Relaxed structures: P212121 BaGeO3(001) on P63/mmc MoS2(0001)

2 cells of BaGeO3(001) on 6 of MoS2(0001), with [010] along [1-100]; the film is strained by +3.7% and −3.5% in the plane and +0.2% along its normal. The learned potential PET-MAD placed the film on the substrate, for up to three pairs of terminations. DFT then relaxed up to 6 Å on each side of the interface, with the rest of the substrate held and the rest of the film rigid, and the same atoms of each slab alone.

The interface (12 Ba, 12 Ge, 24 Mo, 36 O and 48 S atoms), relaxed in r2SCAN+rVV10:
132
Lattice="0 5.4989 0 -9.5243 0 0 0 0 56" pbc="T T F"
S -7.938 0.918 7.264
S -4.763 0.918 7.264
S -1.589 0.918 7.264
S -6.351 3.667 7.264
S -3.176 3.667 7.264
S -0.001 3.667 7.264
Mo -6.352 1.833 8.82
Mo -3.177 1.833 8.82
Mo -0.002 1.833 8.82
Mo -7.939 4.583 8.82
Mo -4.764 4.583 8.82
Mo -1.59 4.583 8.82
S -7.939 0.918 10.376
S -4.764 0.918 10.376
S -1.589 0.918 10.376
S -6.352 3.668 10.376
S -3.177 3.668 10.376
S -0.002 3.668 10.376
S -6.349 1.833 13.425
S -3.175 1.833 13.425
S 0 1.833 13.425
S -7.937 4.582 13.425
S -4.762 4.582 13.425
S -1.587 4.582 13.425
Mo -7.937 0.916 14.981
Mo -4.762 0.916 14.981
Mo -1.587 0.916 14.981
Mo -6.349 3.666 14.981
Mo -3.175 3.666 14.981
Mo 0 3.666 14.981
S -6.349 1.833 16.537
S -3.175 1.833 16.537
S 0 1.833 16.537
S -7.937 4.582 16.537
S -4.762 4.582 16.537
S -1.587 4.582 16.537
S -7.937 0.916 19.627
S -4.762 0.916 19.627
S -1.587 0.916 19.627
S -6.349 3.666 19.627
S -3.175 3.666 19.627
S 0 3.666 19.627
Mo -6.349 1.833 21.182
Mo -3.175 1.833 21.182
Mo 0 1.833 21.182
Mo -7.937 4.582 21.182
Mo -4.762 4.582 21.182
Mo -1.587 4.582 21.182
S -7.937 0.916 22.738
S -4.762 0.916 22.738
S -1.587 0.916 22.738
S -6.349 3.666 22.738
S -3.175 3.666 22.738
S 0 3.666 22.738
S -6.358 1.828 25.804
S -3.184 1.828 25.804
S -0.009 1.829 25.81
S -7.942 4.571 25.811
S -4.771 4.562 25.817
S -1.599 4.57 25.812
Mo -7.939 0.904 27.358
Mo -4.771 0.906 27.35
Mo -1.603 0.905 27.357
Mo -6.362 3.653 27.376
Mo -3.18 3.651 27.377
Mo -0.008 3.667 27.368
S -6.354 1.815 28.914
S -3.188 1.813 28.913
S -0.009 1.829 28.895
S -7.946 4.579 28.932
S -4.771 4.572 28.931
S -1.596 4.578 28.932
O -7.336 2.739 31.583
O -2.499 2.722 31.595
Ba -4.804 1.181 32.047
Ba -0.049 1.169 32.123
O -7.257 0.081 32.689
O -2.525 0.072 32.684
Ge -6.976 3.885 32.787
Ge -2.201 3.885 32.797
O -5.168 3.836 33.096
O -0.4 3.88 33.136
O -7.538 3.391 34.451
O -2.783 3.389 34.452
Ge -9.324 3.32 34.741
Ge -4.572 3.301 34.714
O -4.879 1.602 34.785
O -0.124 1.626 34.825
Ba -7.174 0.521 35.541
Ba -2.426 0.519 35.541
O -4.932 4.346 36.025
O -0.151 4.374 36.046
O -7.367 1.636 37.916
O -2.605 1.636 37.916
Ba -5.061 3.272 38.412
Ba -0.299 3.272 38.412
O -7.376 4.367 39.076
O -2.614 4.367 39.076
Ge -7.684 0.557 39.215
Ge -2.922 0.557 39.215
O -9.47 0.633 39.542
O -4.708 0.633 39.542
O -7.09 1.105 40.833
O -2.327 1.105 40.833
Ge -5.304 1.18 41.16
Ge -0.542 1.18 41.16
O -4.994 2.868 41.302
O -0.231 2.868 41.302
Ba -7.441 3.964 41.964
Ba -2.678 3.964 41.964
O -4.987 0.099 42.459
O -0.225 0.099 42.459
O -7.332 2.867 44.335
O -2.57 2.867 44.335
Ba -4.82 1.194 44.846
Ba -0.058 1.194 44.846
O -7.28 0.102 45.595
O -2.518 0.102 45.595
Ge -6.968 3.901 45.654
Ge -2.206 3.901 45.654
O -5.181 3.812 45.915
O -0.419 3.812 45.915
O -7.565 3.348 47.262
O -2.803 3.348 47.262
Ge -9.372 3.35 47.591
Ge -4.61 3.35 47.591
O -4.921 1.666 47.731
O -0.158 1.666 47.731
Ba -7.207 0.508 48.32
Ba -2.445 0.508 48.32
O -4.921 4.544 48.757
O -0.159 4.544 48.757

The strained slab of P212121 BaGeO3(001) alone (12 Ba, 12 Ge and 36 O atoms), relaxed in r2SCAN+rVV10:
60
Lattice="0 5.4989 0 -9.5243 0 0 0 0 30.24" pbc="T T F"
O -7.311 2.694 6.534
O -2.547 2.693 6.534
Ba -4.832 1.193 6.996
Ba -0.07 1.193 6.996
O -7.304 0.056 7.598
O -2.543 0.056 7.598
Ge -6.997 3.867 7.72
Ge -2.235 3.867 7.72
O -5.19 3.857 8.047
O -0.428 3.859 8.047
O -7.565 3.389 9.388
O -2.803 3.389 9.389
O -4.904 1.604 9.711
O -0.142 1.605 9.71
Ge -9.353 3.304 9.655
Ge -4.591 3.303 9.655
Ba -7.201 0.512 10.461
Ba -2.439 0.512 10.461
O -4.952 4.342 10.971
O -0.189 4.343 10.971
O -7.379 1.612 12.848
O -2.617 1.612 12.848
Ba -5.074 3.248 13.344
Ba -0.311 3.248 13.344
O -7.388 4.343 14.008
O -2.626 4.343 14.008
Ge -7.697 0.532 14.147
Ge -2.934 0.532 14.147
O -9.482 0.609 14.475
O -4.72 0.609 14.475
O -7.102 1.08 15.766
O -2.34 1.08 15.766
Ge -5.317 1.155 16.093
Ge -0.554 1.155 16.093
O -5.006 2.843 16.234
O -0.244 2.843 16.234
Ba -7.453 3.939 16.896
Ba -2.691 3.939 16.896
O -5 0.075 17.391
O -0.238 0.075 17.391
O -7.345 2.843 19.267
O -2.582 2.843 19.267
Ba -4.832 1.17 19.779
Ba -0.07 1.17 19.779
O -7.292 0.078 20.527
O -2.53 0.078 20.527
Ge -6.981 3.877 20.586
Ge -2.218 3.877 20.586
O -5.193 3.787 20.847
O -0.431 3.787 20.847
O -7.577 3.323 22.194
O -2.815 3.323 22.194
Ge -9.384 3.326 22.523
Ge -4.622 3.326 22.523
O -4.933 1.641 22.663
O -0.171 1.641 22.663
Ba -7.219 0.484 23.252
Ba -2.457 0.484 23.252
O -4.933 4.519 23.689
O -0.171 4.519 23.689
